Relaxed surfaces of Zr2BPO8 (I-4)

Miller indices refer to the conventional cell with roughly a = 4.6 Å, c = 10.4 Å. A slab's termination, or an adsorbate's site, needn't be the most stable one. Unless it was free, the lattice is the bulk crystal's, which may come from another functional.

A (112) slab (4 B, 32 O, 4 P and 8 Zr atoms), relaxed in r2SCAN with the first 22 atoms held:
48
Lattice="6.1658 0 0 0 6.4958 0 0 0 25.8189" pbc="T T F"
O 2.708 1.266 10.849
O 0.898 2.902 10.81
O 0.521 0.346 11.418
Zr 4.455 0 11.525
P 1.372 1.624 11.525
B 4.455 3.248 11.525
Zr 1.372 4.872 11.525
O 5.295 4.511 11.663
O 4.953 1.985 12.216
O 3.121 3.573 12.183
O 2.74 6.171 12.797
O 1.361 1.982 13.022
O 0.997 4.514 13.609
O 5.353 6.15 13.571
O 4.976 3.594 14.179
B 2.744 0 14.285
Zr 5.827 1.624 14.285
Zr 2.744 3.248 14.285
P 5.827 4.872 14.285
O 3.584 1.263 14.424
O 1.41 0.325 14.944
O 3.242 5.233 14.976
O 4.668 2.186 7.608
O 2.672 6.213 7.885
O 4.506 4.654 8.106
O 2.214 3.624 8.323
P 3.089 4.92 8.58
Zr 3.208 1.613 8.683
O 0.764 1.253 8.762
Zr 5.928 3.279 8.781
B 0.037 0.145 9.152
O 0.489 5.334 9.384
O 4.862 0.391 9.542
O 4.427 2.936 10.086
O 2.992 5.185 10.148
O 1.129 2.985 15.559
O 5.829 5.149 15.79
O 5.382 1.229 16.328
O 3.646 2.945 16.329
B 1.413 3.171 16.953
Zr 4.024 4.986 17.039
Zr 0.907 0.066 17.081
O 3.214 0.465 17.214
P 4.164 1.745 17.217
O 1.869 4.497 17.358
O 1.272 2.072 17.712
O 5.502 5.748 18.088
O 4.503 2.345 18.512

A (110) slab (8 B, 64 O, 8 P and 16 Zr atoms), relaxed in r2SCAN:
96
Lattice="6.4958 0 0 0 10.482 0 0 0 27.9917" pbc="T T F"
O 1.769 3.515 7.296
O 5.26 9.555 7.617
O 1.183 7.033 7.82
O 4.804 1.391 7.905
B 5.68 0.273 8.027
Zr 0.819 5.025 8.134
O 6.186 3.297 8.595
O 2.664 8.828 8.592
O 0.35 0.61 8.732
O 3.819 6.322 8.8
Zr 1.806 2.313 8.938
P 4.972 2.489 9.007
O 3.759 3.373 9.041
P 1.517 7.939 9.021
Zr 4.614 8.186 9.019
O 0.231 8.629 9.5
O 6.26 5.936 9.647
O 2.953 0.913 9.663
O 1.698 4.35 9.774
O 1.985 7.171 10.336
O 5.274 1.898 10.409
O 4.494 9.765 10.414
Zr 3.323 5.366 10.496
B 3.249 0.089 10.773
Zr 0.046 0.01 10.884
B 6.123 5.496 10.918
O 1.202 1.871 11.072
O 5.121 4.524 11.108
O 4.575 7.188 11.087
O 1.994 9.736 11.126
O 2.839 3.453 11.881
O 0.327 5.993 12.012
O 3.605 0.83 12.059
O 6.203 8.683 12.077
P 1.593 2.664 12.324
Zr 1.7 7.864 12.343
Zr 4.803 2.674 12.366
P 4.906 7.912 12.385
O 0.304 3.45 12.656
O 2.911 6.1 12.671
O 6.182 0.806 12.791
O 3.632 8.699 12.754
O 1.975 1.929 13.633
O 4.465 4.464 13.625
O 5.244 7.098 13.644
O 1.305 9.765 13.738
B 3.222 5.285 13.919
Zr 3.249 0.024 13.971
Zr 6.495 5.265 14.021
B 0.026 0.044 14.073
O 4.5 1.857 14.348
O 1.943 4.524 14.254
O 1.273 7.17 14.359
O 5.279 9.705 14.367
O 6.112 3.458 15.237
O 3.561 6.047 15.2
O 0.337 0.859 15.321
O 2.944 8.691 15.336
Zr 1.548 2.623 15.649
P 4.838 2.671 15.606
Zr 4.941 7.915 15.625
P 1.655 7.905 15.667
O 3.54 3.442 15.914
O 6.138 6.071 15.933
O 2.921 0.752 15.979
O 0.409 8.694 16.111
O 5.168 1.947 16.905
O 1.254 4.495 16.865
O 2.046 7.112 16.919
O 4.623 9.765 16.883
B 3.62 0.255 17.073
Zr 3.201 5.251 17.107
B 6.494 5.33 17.219
Zr 6.421 0.125 17.496
O 5.25 4.524 17.578
O 4.47 7.139 17.582
O 1.263 1.93 17.655
O 1.55 9.591 18.218
O 3.483 0.695 18.344
O 0.295 6.154 18.329
O 3.017 3.388 18.491
P 1.731 2.698 18.971
Zr 5.13 2.945 18.973
P 4.772 7.73 18.985
O 5.985 8.614 18.951
Zr 1.442 7.554 19.054
O 5.925 1.081 19.192
O 2.898 5.851 19.26
O 0.584 3.587 19.399
O 3.557 8.538 19.397
Zr 2.429 10.266 19.858
B 4.064 5.514 19.964
O 4.94 6.632 20.087
O 2.065 1.792 20.172
O 4.484 4.314 20.375
O 1.479 8.756 20.696

A (211) slab (6 B, 48 O, 6 P and 12 Zr atoms), relaxed in r2SCAN with the first 28 atoms held:
72
Lattice="6.1658 0 0 1.0332 8.8964 0 0 0 27.3384" pbc="T T F"
Zr 4.455 2.57 11.414
O 6.359 8.307 11.532
O 2.223 2.543 11.775
Zr 4.116 8.303 11.918
B 2.744 5.14 12.422
O 6.301 5.932 12.361
O 4.078 4.409 12.485
O 1.383 0.453 12.713
O 2.748 6.644 12.663
O 6.202 2.737 12.84
P 1.372 1.977 12.926
O 3.957 1.202 13.01
Zr 1.033 7.711 13.43
O 1.904 4.551 13.547
O 4.967 7.683 13.791
Zr 5.827 4.548 13.934
B 4.455 1.384 14.438
O 1.846 2.176 14.377
O 5.789 0.653 14.5
O 4.459 2.888 14.679
O 4.127 5.593 14.729
P 4.116 7.118 14.942
O 2.78 7.878 14.856
O 6.701 6.342 15.026
Zr 2.744 3.955 15.446
O 3.614 0.795 15.563
O 0.512 3.927 15.807
Zr 1.372 0.792 15.95
O 1.717 6.907 7.597
Zr 6.097 7.038 8.118
O 4.145 8.043 8.218
O 5.887 3.144 8.346
O 1.961 4.468 8.33
O 4.645 5.211 8.345
O 1.827 1.306 8.563
B 4.791 3.826 8.686
O 6.517 8.665 9.128
P 2.502 0.14 9.203
Zr 2.808 5.976 9.2
Zr 1.374 3.131 9.546
O 3.822 3.228 9.535
O 6.815 6.268 9.863
O 2.705 8.121 10.173
O 3.455 0.71 10.334
B 5.68 0.197 10.383
O 6.043 1.504 10.626
O 5.9 4.172 10.703
O 4.566 6.46 10.698
P 5.88 5.683 10.912
O 2.315 4.962 11.018
B 1.004 6.098 16.324
O 4.538 7.321 16.398
O 2.304 5.689 16.576
O 5.805 1.822 16.797
O 2.352 2.684 17.019
P 5.847 3.335 17.003
O 4.519 4.114 16.991
O 1.089 8.23 17.038
O 6.337 5.943 17.444
Zr 4.248 0.35 17.674
O 2.021 0.271 17.888
B 3 2.96 18.266
Zr 4.261 6.028 18.26
O 6.504 3.497 18.351
P 1.82 8.4 18.434
O 3.812 2.009 18.745
O 2.79 4.195 18.924
O 4.884 7.748 18.867
O 2.263 7.015 19
Zr 0.99 5.23 19.146
O 6.039 0.294 19.288
O 5.36 5.359 19.809

A (103) slab (4 B, 32 O, 4 P and 8 Zr atoms), relaxed in r2SCAN with the first 17 atoms held:
48
Lattice="4.5932 0 0 -2.2966 8.6567 0 0 0 25.8046" pbc="T T F"
O 3.942 1.151 10.896
P 2.297 8.415 10.976
O 1.174 4.95 11.309
Zr 0 3.173 11.671
O 1.634 1.762 11.755
O -1.646 7.966 12.297
Zr 0 6.587 12.367
O -1.14 4.806 12.743
B 2.297 1.345 13.062
O 0.663 8.632 13.115
O 3.419 2.349 13.287
O 1.14 3.77 13.531
O 1.646 6.152 13.677
P 2.297 4.76 13.757
O 1.174 1.294 14.09
O -0.663 6.763 14.536
Zr 2.297 8.174 14.452
O -1.529 7.345 7.462
O 0.822 0.998 7.823
B -2.197 8.482 7.795
O 3.296 2.471 7.871
O -0.546 4.809 7.993
O 1.069 8.441 8.296
P -0.605 3.513 8.728
Zr -0.149 6.698 8.763
O 1.602 5.658 9.071
Zr 2.112 1.477 9.202
O 0.722 3.062 9.406
O -1.179 8.338 9.942
O 3.141 3.491 10.074
B 2.083 5.444 10.294
O -1.207 5.965 10.583
O 1.104 7.45 10.792
O 2.945 4.291 15.065
Zr -0.01 2.9 15.168
O 3.425 1.104 15.64
O 0.687 4.93 15.782
B -0.013 6.221 15.774
O 1.133 7.213 16.082
O 1.154 0.038 16.443
P 2.323 1.021 16.73
O 1.577 2.378 16.744
O -1.016 6.193 16.869
Zr 2.346 4.459 17.145
O -0.715 3.329 17.186
Zr 2.161 7.504 17.722
O 2.984 0.497 18.021
O 1.749 5.856 18.584
